Relaxed structures: amorphous SiO2/HfO2 with an oxide layer of 75% Ba and 25% Te

Each slab has the added oxide between SiO2 below and HfO2 above. Learned potentials melted, quenched and relaxed it. DFT then relaxed only its middle, for up to 12 steps.

A slab (Ba6Hf24O106Si24Te2), relaxed in r2SCAN:
162
Lattice="10.5 0 0 0 10.5 0 0 0 30" pbc="T T F"
O 0.8 4.905 5.395
O 2.121 7.28 5.379
O 0.813 2.128 5.74
O 10.127 7.461 5.75
O 3.674 9.359 5.684
O 4.831 1.484 5.788
O 3.021 3.514 5.855
Si 0.868 6.426 5.962
O 6.137 9.443 6.019
Si 1.425 3.586 6.143
O 0.05 10.174 6.153
Si 4.831 10.38 6.262
Si 3.241 7.932 6.35
Si 4.372 2.923 6.544
O 5.405 4.219 6.528
O 4.287 6.705 6.535
Si 9.913 8.779 6.703
O 6.742 6.724 6.771
Si 0.687 0.964 6.89
O 8.355 8.876 6.933
Si 6.857 8.357 7.015
Si 5.452 5.758 7.142
O 2.126 0.716 7.632
O 1.055 6.288 7.581
O 1.073 3.748 7.718
O 2.691 8.242 7.868
O 4.603 10.493 7.855
O 10.264 1.556 8.114
O 4.023 2.496 8.087
O 0.096 8.623 8.165
Si 3.498 0.993 8.485
Si 1.317 7.613 8.471
O 6.269 8.581 8.501
O 5.309 5.519 8.748
Si 0.381 2.865 8.873
O 9.764 3.764 9.643
O 3.428 0.606 10.048
O 1.549 2.569 9.956
O 1.351 7.177 10.018
Si 6.565 8.671 10.098
Si 5.407 5.953 10.29
O 3.932 6.563 10.532
O 7.842 9.514 10.464
O 6.491 7.111 10.594
O 5.271 9.441 10.818
Si 2.583 7.174 11.092
O 5.718 4.666 11.223
Si 3.808 9.98 11.179
Si 9.411 3.903 11.259
O 2.732 8.782 11.277
Ba 6.655 1.217 11.64
Si 1.566 2.796 11.575
O 8.445 2.759 11.679
O 8.941 5.416 11.707
Ba 10.072 9.551 11.76
O 0.337 3.713 12.029
O 1.412 1.26 12.101
O 2.829 3.665 12.116
O 2.173 6.32 12.385
O 3.74 0.248 12.614
Si 5.743 4.467 12.866
O 8.254 7.698 12.928
Si 2.814 4.979 13.12
Si 8.415 6.067 13.102
Si 2.231 0.508 13.337
O 5.822 2.976 13.36
O 4.405 5.282 13.408
O 8.293 10.285 13.429
O 6.94 5.427 13.467
O 1.491 9.688 13.777
Si 7.652 8.918 13.957
O 6.059 8.98 14.084
O 2.316 1.698 14.411
O 9.377 5.801 14.389
O 2.061 4.83 14.504
Ba 5.752 1.032 15.257
O 8.139 8.335 15.446
Ba 5.832 6.899 15.604
Si 2.458 1.536 16.052
Ba 9.412 3.076 16.109
Te 9.493 6.98 16.104
O 3.469 0.293 16.218
Ba 2.083 8.702 16.296
O 3.188 2.944 16.42
Hf 2.425 4.764 16.484
O 0.987 1.318 16.706
O 7.692 1.421 16.703
O 8.05 5.908 16.681
O 0.579 5.573 16.812
O 3.788 6.104 16.767
O 9.526 7.371 18.2
O 5.906 7.315 18.446
O 9.534 2.195 18.51
O 2.004 9.814 18.547
Hf 7.712 0.95 18.606
O 5.795 2.115 18.565
O 2.334 4.663 18.58
O 5.943 4.846 18.605
O 6.157 10.036 18.551
O 9.413 10.149 18.589
O 2.348 7.203 18.658
O 2.465 1.913 18.835
O 9.375 4.864 18.778
Hf 0.634 0.9 18.87
Hf 7.637 6.067 18.862
Hf 4.209 6.182 18.921
Te 4.243 0.954 18.999
Hf 0.609 6.061 18.96
Hf 5.952 3.512 20.136
Hf 2.291 8.674 20.143
Hf 6.011 8.759 20.064
Hf 9.374 8.863 20.129
O 7.659 2.353 20.212
Hf 2.388 3.424 20.219
Hf 9.399 3.428 20.178
O 7.741 7.578 20.206
O 0.514 7.583 20.338
O 4.19 7.679 20.288
O 0.637 2.332 20.426
O 4.221 2.308 20.448
O 4.128 4.879 20.547
O 4.166 10.167 20.539
O 0.72 4.863 20.611
O 7.605 4.888 20.602
O 0.62 10.141 20.627
O 7.69 10.101 20.627
O 2.407 3.742 22.263
O 5.904 3.744 22.265
O 9.406 3.739 22.267
O 2.407 8.99 22.279
O 5.905 8.992 22.279
O 9.406 8.988 22.277
O 2.407 1.016 22.466
O 5.91 1.016 22.468
O 9.407 1.011 22.471
O 2.406 6.268 22.464
O 5.912 6.268 22.468
O 9.409 6.266 22.464
Hf 0.657 5.154 22.749
Hf 4.158 5.156 22.749
Hf 7.659 5.154 22.752
Hf 0.658 10.402 22.762
Hf 4.157 10.403 22.762
Hf 7.656 10.402 22.764
Hf 2.408 2.493 23.848
Hf 5.908 2.492 23.849
Hf 9.408 2.488 23.851
Hf 2.408 7.735 23.858
Hf 5.909 7.737 23.86
Hf 9.409 7.734 23.858
O 0.66 3.783 24.22
O 4.154 3.784 24.22
O 7.653 3.781 24.221
O 0.658 9.029 24.234
O 4.156 9.03 24.234
O 7.653 9.028 24.235
O 0.658 1.344 24.281
O 4.158 1.345 24.279
O 7.658 1.343 24.284
O 0.657 6.588 24.28
O 4.157 6.589 24.278
O 7.663 6.588 24.282

A slab (Ba6Hf24O106Si24Te2), relaxed in r2SCAN:
162
Lattice="10.5 0 0 0 10.5 0 0 0 29" pbc="T T F"
O 8.537 1.519 5.036
O 7.318 6.586 5.138
O 7.627 9.33 5.073
O 8.149 4.062 5.311
O 9.685 7.836 5.269
O 0.241 3.421 5.379
O 1.026 5.926 5.543
Si 9.214 2.897 5.696
O 5.529 4.662 5.683
Si 8.112 7.9 5.703
Si 7.677 0.293 5.767
O 2.837 4.144 5.931
Si 7.079 5.138 5.873
Si 0.442 7.311 6.121
O 6.146 0.677 6.201
Si 1.261 4.443 6.18
O 1.574 8.473 6.387
Si 4.309 4.074 6.609
O 4.557 2.524 6.921
O 8.451 0.153 7.185
O 9.367 2.627 7.293
O 7.882 7.853 7.324
Si 5.653 1.527 7.52
O 7.405 5.312 7.465
O 10.353 6.924 7.572
O 3.285 7.091 7.685
O 0.984 4.418 7.8
Si 2.449 8.462 7.771
O 4.376 4.827 8.043
Si 8.473 1.536 8.053
O 7.002 2.208 8.123
O 3.362 9.729 8.118
Si 7.291 6.694 8.313
O 5.745 7.101 8.461
Si 0.069 5.535 8.648
Si 4.351 6.326 8.619
O 5.086 0.856 8.886
O 1.508 8.585 9.063
O 9.603 4.41 9.407
Si 3.831 10.49 9.45
O 9.164 1.562 9.495
O 8.067 6.793 9.716
O 0.496 6.412 9.978
O 9.642 8.804 10.062
O 2.75 0.923 10.16
Si 9.796 2.931 10.204
O 3.957 6.195 10.179
Si 0.57 8.063 10.225
O 6.91 9.088 10.242
O 0.895 2.738 10.385
O 4.347 9.41 10.543
Si 8.244 8.21 10.625
O 6.226 4.953 11.114
Si 1.991 1.896 11.246
Si 5.681 8.889 11.292
Si 5 5.893 11.414
O 8.971 3.004 11.554
O 3.191 2.967 11.702
O 1.174 8.305 11.713
Ba 6.413 2.484 11.783
O 5.396 7.414 11.921
O 8.211 7.906 12.157
Ba 8.714 5.454 12.271
O 1.403 1.165 12.527
O 5.909 9.892 12.538
O 4.15 5.252 12.664
Te 1.677 6.582 12.715
Si 3.232 3.918 13.027
O 8.106 0.533 13.331
O 1.818 4.456 13.545
O 0.136 6.618 13.74
O 7.733 3.594 13.815
Si 6.71 10.331 13.873
O 2.713 7.438 14.008
Te 9.429 1.638 14.178
O 4.062 3.131 14.155
Ba 2.002 9.94 14.222
O 5.801 1.04 14.456
O 10.168 0.261 15.14
O 6.712 9.291 15.109
Ba 5.075 6.937 15.222
Si 7.591 3.727 15.406
Si 4.423 3.417 15.739
O 5.999 3.831 15.73
O 8.345 2.222 15.823
Ba 0.821 5.283 15.884
O 8.518 4.881 16.049
O 4.025 9.181 16.132
Hf 5.337 0.176 16.249
O 3.622 4.786 16.154
O 4.05 1.905 16.358
Ba 8.688 8.791 17.195
O 6.967 0.394 17.474
O 10.035 6.598 17.818
O 7.258 6.756 17.769
O 2.163 6.99 17.759
O 2.119 0.017 17.948
Hf 8.372 1.846 18.019
O 2.09 3.544 17.966
O 7.266 3.56 17.958
O 4.658 7.008 17.955
O 4.581 0.083 18.189
O 4.584 3.518 18.18
Hf 8.499 5.25 18.244
Hf 3.376 8.712 18.212
O 9.799 3.357 18.265
Hf 3.42 5.29 18.299
Hf 3.225 1.811 18.423
O 9.738 0.493 18.498
Hf 0.681 7.013 19.448
Hf 6.099 7.06 19.441
O 7.118 8.844 19.435
Hf 0.797 3.685 19.538
Hf 0.802 10.33 19.534
Hf 6.011 3.56 19.563
Hf 6.078 10.488 19.558
O 7.257 1.726 19.746
O 1.944 5.349 19.745
O 1.975 8.651 19.68
O 1.592 1.779 19.801
O 7.167 5.278 19.84
O 4.615 8.744 19.934
O 9.991 8.69 19.942
O 4.541 1.793 20.02
O 4.637 5.304 19.966
O 9.871 5.283 20.005
O 5.744 0.018 21.63
O 5.747 3.507 21.631
O 5.745 7.011 21.634
O 0.499 0.009 21.653
O 0.499 3.502 21.652
O 0.498 7.007 21.655
O 3.216 0.01 21.833
O 8.472 0.007 21.837
O 3.218 3.509 21.835
O 8.472 3.504 21.839
O 3.215 7.011 21.831
O 8.473 7.008 21.842
Hf 4.335 1.76 22.114
Hf 9.59 1.756 22.134
Hf 4.334 5.26 22.115
Hf 9.587 5.255 22.137
Hf 4.333 8.762 22.113
Hf 9.588 8.758 22.136
Hf 1.754 0.008 23.235
Hf 6.995 0.009 23.219
Hf 1.754 3.506 23.234
Hf 6.995 3.505 23.22
Hf 1.754 7.008 23.234
Hf 6.995 7.008 23.221
O 0.459 1.76 23.611
O 5.703 1.764 23.591
O 0.457 5.257 23.611
O 2.901 5.26 23.649
O 5.702 5.262 23.588
O 0.458 8.759 23.611
O 5.703 8.767 23.584
O 2.903 1.757 23.651
O 8.145 1.755 23.653
O 8.141 5.255 23.652
O 2.902 8.758 23.65
O 8.143 8.759 23.654

A slab (Ba6Hf24O106Si24Te2), relaxed in r2SCAN:
162
Lattice="10.5 0 0 0 10.5 0 0 0 30" pbc="T T F"
O 0.289 7.352 5.357
O 8.168 8.371 5.356
O 7.539 0.433 5.516
O 5.524 9.154 5.487
O 8.546 5.795 5.565
O 2.95 8.216 5.562
O 7.878 3.098 5.891
Si 9.219 7.242 5.89
Si 7.068 9.426 5.957
O 3.415 0.221 6.218
Si 4.06 9.236 6.217
O 9.895 1.526 6.284
O 10.325 4.081 6.262
Si 1.636 7.568 6.284
Si 8.265 1.59 6.393
O 1.94 2.366 6.411
Si 8.732 4.411 6.384
Si 0.412 2.685 6.827
O 2.099 6.208 7.056
Si 2.875 1.327 7.262
O 9.375 7.399 7.508
O 1.203 8.597 7.473
O 7.112 9.356 7.589
O 4.313 8.902 7.768
O 4.19 2.051 7.907
O 8.316 4.594 7.928
O 7.849 1.303 7.971
O 9.588 9.929 8.221
Si 10.303 8.498 8.271
O 1.874 0.763 8.452
O 0.317 2.795 8.456
O 5.764 4.244 8.457
O 3.12 4.274 8.482
Si 2.657 5.803 8.531
Si 8.041 10.284 8.557
Si 4.426 3.384 8.81
O 3.954 6.67 8.987
Si 7.227 4.582 9.139
Si 4.05 8.294 9.217
Si 0.987 1.703 9.443
O 1.599 5.815 9.76
O 7.355 6.081 9.815
O 0.09 8.295 9.837
O 2.657 8.783 9.872
O 7.64 10.102 10.064
O 10.281 1.01 10.267
O 5.167 8.696 10.305
O 4.445 3.018 10.4
O 7.417 3.61 10.435
O 2.09 2.176 10.496
Si 1.365 8.6 10.8
O 9.816 5.946 10.908
Si 8.284 6.369 11.145
O 4.237 0.526 11.226
Si 3.508 1.984 11.275
Si 0.891 5.88 11.257
Si 7.822 9.509 11.541
O 8.098 7.92 11.558
Si 4.894 9.598 11.691
Si 10.431 0.482 11.798
O 1.457 7.346 11.8
O 1.124 9.865 11.752
Ba 4.256 5.9 12.018
Si 7.168 3.876 12.069
O 7.747 5.425 12.335
O 6.43 9.86 12.297
O 9.052 10.265 12.265
O 1.382 4.929 12.415
O 0.46 1.636 12.727
O 5.714 3.947 12.659
O 4.11 8.71 12.721
O 3.101 2.329 12.795
O 8.147 2.78 12.819
Si 1.76 1.925 13.691
O 3.453 5.722 14.261
O 1.217 3.174 14.547
Hf 1.687 5.125 14.65
Ba 2.355 8.741 14.64
O 2.051 0.715 14.668
Te 8.453 2.849 14.748
O 9.2 1.221 15.09
Ba 6.729 10.164 15.236
O 6.753 2.412 15.315
O 0.662 6.68 15.324
Ba 5.365 4.649 15.73
O 6.133 7.331 16.178
O 1.936 4.717 16.656
O 3.105 7.369 16.663
Ba 0.905 1.831 16.777
O 4.602 9.871 16.846
O 3.72 2.612 16.89
Hf 1.153 6.854 17.333
Te 7.744 7.128 17.282
O 7.772 9.338 17.291
O 0.932 8.863 17.534
Hf 4.635 7.985 17.647
O 7.367 5.305 17.816
Hf 4.297 1.06 17.927
O 4.758 5.36 18.215
Hf 3.098 4.212 18.302
O 10.008 6.495 18.51
O 9.749 0.82 18.57
O 6.228 0.937 18.633
O 2.49 0.554 18.73
O 6.575 7.528 18.798
O 2.231 5.977 18.858
Hf 8.096 10.361 18.982
Hf 0.699 9.852 19.273
O 4.24 2.685 19.414
O 1.679 3.205 19.422
O 3.837 8.262 19.405
Hf 6.248 5.547 19.722
O 9.276 8.98 19.784
O 6.812 3.662 20.056
Ba 9.598 3.361 20.351
Hf 9.814 7.073 20.435
O 1.148 8.3 20.396
Hf 2.613 1.769 20.493
Hf 6.035 1.912 20.484
Hf 2.76 7.002 20.486
O 7.724 0.82 20.806
O 8.084 5.97 20.791
O 0.987 0.677 20.901
O 4.461 5.818 20.875
O 4.373 0.771 20.979
O 0.828 5.839 21.018
O 2.662 1.949 22.598
O 6.158 1.946 22.596
O 9.661 1.944 22.596
O 2.654 7.198 22.592
O 6.161 7.195 22.594
O 9.663 7.195 22.594
O 2.66 4.671 22.787
O 6.161 4.67 22.788
O 9.661 4.666 22.783
O 2.661 9.923 22.789
O 6.16 9.919 22.786
O 9.661 9.919 22.785
Hf 0.912 0.539 23.079
Hf 4.412 0.54 23.08
Hf 7.911 0.537 23.078
Hf 0.91 5.789 23.076
Hf 4.41 5.787 23.075
Hf 7.912 5.786 23.076
Hf 2.66 3.204 24.18
Hf 6.16 3.202 24.179
Hf 9.661 3.202 24.178
Hf 2.659 8.452 24.177
Hf 6.16 8.452 24.176
Hf 9.661 8.451 24.177
O 7.91 1.91 24.548
O 4.407 7.162 24.543
O 7.912 7.16 24.546
O 0.911 1.911 24.552
O 4.411 1.912 24.553
O 0.908 4.353 24.605
O 4.41 4.354 24.605
O 7.912 4.353 24.606
O 0.91 7.16 24.55
O 0.909 9.603 24.606
O 4.411 9.602 24.606
O 7.91 9.601 24.605

A slab (Ba6Hf24O106Si24Te2), relaxed in r2SCAN:
162
Lattice="10.5 0 0 0 10.5 0 0 0 30" pbc="T T F"
O 8.62 4.161 5.422
O 5.714 4.137 5.614
O 0.747 5.16 5.58
O 2.702 7.331 5.707
O 5.277 7.773 5.893
O 3.892 2.138 6.041
O 7.341 6.293 6.031
Si 7.195 4.681 6.092
Si 10.064 4.243 6.241
O 3.81 9.864 6.219
O 3.202 4.806 6.33
Si 2.022 5.938 6.296
Si 4.367 3.67 6.464
Si 3.845 8.242 6.461
O 0.061 2.708 6.59
Si 6.628 7.547 6.747
O 7.486 8.92 6.679
O 9.301 0.423 6.86
Si 3.911 0.792 6.999
Si 8.727 9.537 7.511
O 7.202 4.192 7.63
O 9.757 8.275 7.593
Si 9.943 1.676 7.714
O 9.688 4.899 7.692
O 1.394 6.51 7.679
O 2.667 0.768 8.01
O 5.21 1.019 7.995
O 4.679 3.568 8.054
O 3.847 7.892 8.065
O 6.277 7.185 8.314
Si 0.535 7.675 8.399
Si 8.517 4.153 8.549
O 1.433 8.998 8.643
O 8.979 2.593 8.666
O 0.371 0.977 8.846
Si 1.675 0.043 9.047
Si 5.148 2.332 8.982
O 8.257 10.079 8.961
Si 4.896 7.31 9.172
O 6.488 2.739 9.825
O 8.283 5.113 9.779
O 0.025 7.182 9.846
O 4.315 5.959 9.886
O 2.15 4.189 9.958
O 4.14 1.896 10.168
O 4.97 8.432 10.299
O 2.168 0.302 10.583
Si 8.28 10.367 10.557
Si 3.068 5.216 10.727
O 8.372 1.428 10.974
Ba 0.401 2.76 11.042
O 6.895 9.875 11.163
Si 3.494 1.004 11.322
Si 7.132 2.468 11.331
O 2.132 6.47 11.283
Si 0.556 6.71 11.305
O 9.553 9.71 11.299
Si 8.49 5.227 11.357
O 10.079 5.419 11.649
Si 5.518 9.193 11.584
O 8.05 3.757 11.857
O 7.649 6.463 11.908
O 4.383 10.295 11.959
O 3.62 4.53 12.141
O 6.15 2.026 12.447
O 2.99 1.933 12.547
O 0.278 7.785 12.479
O 5.879 8.173 12.789
Si 9.866 9.104 12.793
Si 2.787 3.559 13.176
O 1.194 3.654 13.193
Si 7.266 7.399 13.185
O 8.447 8.516 13.419
O 0.061 10.01 13.886
O 7.128 6.558 14.53
Ba 5.172 1.773 14.696
O 3.32 3.499 14.687
Te 2.894 9.215 14.759
Te 8.359 4.525 14.863
O 4.691 9.536 14.957
Ba 0.905 1.816 15.235
O 9.107 2.76 15.203
O 2.496 7.627 15.632
O 6.887 3.788 15.797
Ba 10.279 8.112 16.075
O 9.367 5.402 16.189
O 2.449 10.348 16.264
Ba 6.198 8.098 16.369
O 6.469 0.838 16.748
Hf 8.047 2.013 16.835
O 9.631 0.702 16.852
Ba 2.8 5.279 17.136
O 0.631 6.572 17.991
O 4.914 6.567 18.014
O 0.591 3.798 18.074
O 8.006 3.64 18.216
O 4.843 3.854 18.194
O 7.89 6.378 18.218
O 4.562 9.171 18.248
O 7.785 9.095 18.268
O 0.865 9.153 18.28
Hf 9.678 5.273 18.427
Hf 2.738 10.227 18.378
O 4.139 1.14 18.743
O 8.023 1.058 18.705
Hf 6.26 5.247 18.674
Hf 6.137 0.085 18.761
Hf 9.919 0.125 18.809
O 1.335 1.151 18.797
Hf 4.552 2.789 19.82
Hf 0.88 2.863 19.808
O 2.731 6.751 19.762
Hf 0.965 7.715 19.771
Hf 4.459 7.757 19.79
Hf 7.95 7.84 19.847
Hf 8.005 2.6 20.003
O 9.686 6.69 20.021
O 6.186 1.544 20.16
O 9.809 1.571 20.22
O 6.206 6.677 20.173
O 2.721 9.288 20.216
O 2.718 3.619 20.252
O 6.295 4.035 20.343
O 9.667 4.087 20.273
O 9.657 9.235 20.306
O 6.203 9.252 20.335
O 0.96 2.846 21.982
O 7.966 2.846 21.982
O 4.458 2.851 21.98
O 0.963 8.095 21.99
O 4.462 8.1 21.987
O 7.971 8.094 21.991
O 0.958 0.123 22.185
O 4.46 0.125 22.179
O 7.963 0.121 22.184
O 0.961 5.373 22.183
O 4.463 5.377 22.175
O 7.963 5.374 22.179
Hf 2.712 4.263 22.463
Hf 6.211 4.264 22.463
Hf 9.712 4.261 22.468
Hf 2.709 9.511 22.472
Hf 6.21 9.512 22.471
Hf 9.712 9.509 22.476
Hf 0.959 1.6 23.57
Hf 4.459 1.601 23.564
Hf 7.961 1.598 23.568
Hf 0.962 6.846 23.574
Hf 4.464 6.847 23.57
Hf 7.965 6.845 23.573
O 2.709 2.896 23.938
O 6.208 2.894 23.934
O 9.71 2.894 23.943
O 2.711 8.143 23.946
O 6.213 8.143 23.943
O 2.71 0.455 23.994
O 6.208 0.454 23.992
O 9.709 0.453 23.998
O 2.716 5.7 23.991
O 6.212 5.701 23.99
O 9.711 5.699 23.995
O 9.715 8.141 23.953

A slab (Ba6Hf24O106Si24Te2), relaxed in r2SCAN:
162
Lattice="10.5 0 0 0 10.5 0 0 0 30" pbc="T T F"
O 6.755 5.609 5.395
O 3.919 6.022 5.386
O 9.316 6.219 5.403
O 10.026 8.776 5.402
O 8.464 3.611 5.57
O 1.366 6.71 5.568
O 8.96 0.891 5.784
Si 8.218 5.173 5.969
Si 10.4 7.28 5.97
O 2.693 2.35 6.082
O 5.055 3.831 6.137
Si 5.292 5.45 6.069
O 0.951 0.298 6.25
Si 9.948 10.167 6.252
Si 2.692 6.386 6.42
Si 8.991 2.382 6.489
O 4.995 1.237 6.777
Si 1.38 1.749 6.848
Si 4.161 2.634 6.754
O 0.071 2.704 6.761
O 3.12 7.67 7.314
O 5.401 6.365 7.436
O 5.299 9.043 7.388
O 2.547 5.173 7.513
O 8.339 5.241 7.588
O 10.437 7.407 7.601
O 8.08 2.36 7.843
O 9.418 9.768 7.75
Si 5.199 0.071 7.903
Si 4.609 7.704 7.971
O 3.86 3.095 8.276
O 1.715 1.569 8.411
O 6.625 0.3 8.611
Si 9.597 8.398 8.6
Si 3.162 4.442 8.841
O 3.906 0.121 8.881
O 8.208 7.57 8.87
Si 8.342 5.941 9.029
Si 7.804 1.353 9.124
Si 2.612 0.837 9.524
O 4.873 7.639 9.561
O 9.242 0.793 9.692
O 4.212 5.194 9.741
O 6.833 5.644 9.667
O 1.888 4.093 9.785
O 10.409 8.47 9.958
Si 5.404 6.2 10.126
O 1.431 10.469 10.2
O 9.284 5.568 10.313
O 7.227 2.127 10.403
Si 0.013 0.687 10.709
O 3.032 1.911 10.687
O 0.453 2.206 11.101
Si 1.841 3.059 11.05
Si 0.074 8.597 11.598
O 5.291 6.271 11.741
O 6.161 3.76 11.93
Si 9.132 5.993 11.916
O 10.101 10.156 11.896
Si 7.211 2.462 11.999
O 9.421 7.558 12.14
O 1.462 8.195 12.219
O 2.297 3.728 12.398
O 8.64 2.993 12.547
O 7.662 5.822 12.602
Si 6.153 5.208 12.654
O 10.138 5.065 12.818
O 6.554 1.391 12.958
Ba 4.228 2.278 13.14
Ba 2.627 6.171 13.061
Si 9.475 3.807 13.694
O 5.45 5.103 14.068
O 0.083 2.814 14.358
O 4.47 0.043 14.503
Te 2.728 9.572 14.543
O 3.766 7.935 14.694
O 2.116 1.181 14.829
O 8.548 4.357 14.889
Si 0.59 1.538 15.302
O 10.019 0.378 15.438
Te 5.933 0.172 15.75
O 2.211 5.874 15.691
Ba 7.043 6.365 15.659
Ba 3.018 3.633 16.339
O 2.36 9.235 16.347
O 5.399 1.838 16.495
Ba 8.286 2.42 16.49
Hf 3.248 7.181 16.62
O 5.402 9.181 16.725
O 0.749 2.205 16.819
O 4.832 5.895 16.859
Ba 0.106 9.266 17.626
O 1.722 7.08 18.19
O 6.815 0.463 18.391
O 6.727 3.948 18.391
O 9.386 7.136 18.4
O 9.476 0.891 18.483
O 9.465 4.047 18.507
O 1.535 4.133 18.544
O 6.691 7.435 18.476
O 4.252 0.478 18.641
O 4.22 3.835 18.605
O 4.158 7.623 18.598
Hf 0.232 2.447 18.813
Hf 5.502 5.697 18.822
Hf 5.539 2.167 18.888
Hf 0.298 5.758 18.937
Hf 5.562 9.22 18.867
O 1.811 9.348 19.786
Hf 8.245 0.428 20.047
O 1.826 2.052 19.954
Hf 8.182 7.489 20.013
Hf 2.763 7.572 20.049
Hf 2.891 4.014 20.107
Hf 8.095 4.001 20.083
Hf 2.98 0.393 20.163
O 7.028 2.208 20.259
O 7.004 5.711 20.276
O 6.992 9.239 20.259
O 4.239 5.704 20.449
O 1.7 5.816 20.434
O 9.45 9.233 20.469
O 4.308 2.251 20.574
O 9.575 2.355 20.564
O 9.529 5.722 20.563
O 4.288 9.21 20.579
O 3.119 0.49 22.202
O 8.369 0.495 22.2
O 3.123 3.991 22.202
O 8.372 3.997 22.201
O 3.125 7.496 22.205
O 8.376 7.489 22.203
O 0.394 0.49 22.395
O 5.643 0.492 22.399
O 0.398 3.991 22.398
O 5.647 3.992 22.396
O 0.403 7.49 22.396
O 5.65 7.489 22.398
Hf 4.529 2.242 22.686
Hf 9.78 2.241 22.683
Hf 4.533 5.741 22.686
Hf 9.782 5.742 22.686
Hf 4.531 9.24 22.687
Hf 9.782 9.239 22.682
Hf 1.865 0.489 23.785
Hf 7.114 0.491 23.784
Hf 1.865 3.988 23.786
Hf 7.117 3.991 23.785
Hf 1.868 7.49 23.787
Hf 7.119 7.49 23.786
O 0.716 2.238 24.212
O 3.156 2.24 24.154
O 5.966 2.243 24.213
O 8.407 2.243 24.152
O 0.719 5.741 24.216
O 3.16 5.738 24.155
O 5.97 5.74 24.215
O 8.411 5.741 24.158
O 0.718 9.239 24.212
O 3.16 9.242 24.16
O 5.969 9.239 24.213
O 8.409 9.243 24.15

A slab (Ba6Hf24O106Si24Te2), relaxed in r2SCAN:
162
Lattice="10.5 0 0 0 10.5 0 0 0 30" pbc="T T F"
O 9.346 1.275 5.436
O 10.116 6.56 5.421
O 10.09 9.16 5.352
O 9.196 4.045 5.568
O 2.081 8.043 5.661
Si 0.441 7.893 5.933
O 7.469 5.895 6.102
Si 9.2 10.285 6.128
Si 9.087 5.543 6.213
O 7.614 9.796 6.224
O 4.703 9.292 6.252
O 5.853 1.203 6.418
Si 9.341 2.633 6.357
O 4.55 5.86 6.409
Si 3.198 8.731 6.734
Si 6.062 10.117 6.763
O 5.995 3.833 6.879
Si 6.083 5.442 6.875
O 8.076 2.392 7.337
O 0.166 2.857 7.259
O 2.293 9.936 7.328
Si 6.465 2.39 7.361
O 10.027 10.475 7.533
Si 3.392 6.002 7.61
O 0.282 7.858 7.575
O 1.754 5.787 7.676
O 9.614 5.577 7.789
O 3.493 7.612 7.886
Si 1.002 10.329 8.227
O 6.267 6.156 8.318
Si 0.398 6.431 8.385
O 6.15 9.936 8.38
O 3.85 4.76 8.579
O 1.461 1.271 8.809
Si 0.568 2.601 8.801
O 6.029 2.026 8.879
O 1.494 3.833 9.241
Si 5.85 0.453 9.57
O 0.952 9.542 9.708
Si 2.809 4.58 9.815
O 9.878 2.726 9.918
O 0.082 6.59 9.928
Si 6.457 6.341 9.955
O 6.211 7.928 10.32
O 7.977 5.922 10.4
O 7.181 0.035 10.523
O 4.585 0.283 10.452
O 2.616 5.983 10.504
O 8.759 8.382 10.484
O 3.439 3.431 10.82
Si 9.256 6.861 10.806
O 5.47 5.535 11.023
Si 7.325 8.97 11.023
Si 0.799 10.11 11.227
Ba 3.591 8.21 11.415
O 10.341 0.876 11.486
Si 10.168 2.544 11.531
Ba 6.306 2.574 11.61
O 2.217 0.083 11.88
O 1.035 3.377 12.023
Si 2.67 3.555 12.241
O 0.326 8.907 12.209
O 9.729 6.596 12.34
O 8.925 2.788 12.49
O 7.27 8.841 12.599
Si 5.08 5.373 12.677
O 3.513 4.805 12.947
O 3.066 2.309 13.16
Si 0.281 7.562 13.176
Si 2.307 0.871 13.33
O 6.147 4.417 13.354
O 5.059 6.84 13.356
O 6.126 0.957 13.479
O 1.706 7.079 13.605
Ba 8.94 0.102 13.691
O 3.462 0.134 14.175
O 1.001 0.915 14.213
O 5.13 9.079 14.348
Si 5.088 0.232 14.422
O 9.883 8.057 14.5
Te 6.471 7.822 14.584
Ba 8.134 3.75 14.877
O 8.372 1.373 15.695
Ba 2.896 5.944 15.675
O 5.166 0.819 15.931
O 10.26 5.514 15.927
O 5.679 7.018 16.111
Te 9.37 7.123 16.136
O 7.08 9.225 16.167
Ba 2.465 1.014 16.541
Hf 6.993 0.829 16.861
O 2.63 3.589 16.945
O 6.755 2.843 17.236
O 0.055 8.165 17.156
Hf 6.023 8.205 17.908
O 4.395 7.123 18.235
O 5.275 10.031 18.368
O 8.249 0.149 18.461
O 8.203 5.209 18.549
O 8.082 7.926 18.46
O 0.927 10.34 18.505
O 1.153 5.296 18.66
Hf 2.748 3.741 18.838
Hf 9.736 9.204 18.781
O 4.683 4.498 18.893
Hf 6.59 3.75 18.968
Hf 9.953 4.153 19.023
O 3.222 1.784 19.253
O 0.852 2.728 19.415
O 8.528 2.826 19.589
O 6.104 2.033 19.893
Hf 4.726 0.498 20.043
O 6.224 7.486 19.961
Hf 1.362 0.875 20.106
Hf 4.52 6.319 20.054
Hf 8.037 6.576 20.114
O 10.036 7.678 20.1
Hf 7.971 1.03 20.264
Hf 1.277 6.524 20.304
O 2.889 7.517 20.328
O 9.867 0 20.587
O 2.816 4.962 20.666
O 6.573 5.07 20.656
O 9.884 5.113 20.686
O 2.939 10.268 20.726
O 6.496 10.209 20.762
O 1.167 0.984 22.329
O 4.678 0.979 22.333
O 8.178 0.983 22.331
O 1.161 6.231 22.326
O 4.677 6.228 22.328
O 8.166 6.234 22.329
O 1.167 3.708 22.52
O 4.67 3.702 22.517
O 8.167 3.707 22.522
O 1.172 8.958 22.515
O 4.675 8.955 22.521
O 8.173 8.956 22.526
Hf 2.918 4.821 22.807
Hf 6.419 4.825 22.812
Hf 9.916 4.826 22.81
Hf 2.923 10.074 22.812
Hf 6.426 10.074 22.815
Hf 9.923 10.078 22.813
Hf 1.168 2.241 23.911
Hf 4.671 2.24 23.912
Hf 8.17 2.24 23.912
Hf 1.169 7.491 23.906
Hf 4.672 7.488 23.909
Hf 8.172 7.488 23.913
O 2.92 0.949 24.28
O 9.923 0.95 24.286
O 6.427 0.95 24.284
O 2.919 3.39 24.337
O 6.416 3.392 24.341
O 9.918 3.392 24.339
O 2.919 6.199 24.271
O 6.421 6.199 24.285
O 9.917 6.2 24.282
O 2.92 8.638 24.337
O 6.42 8.64 24.343
O 9.926 8.641 24.339
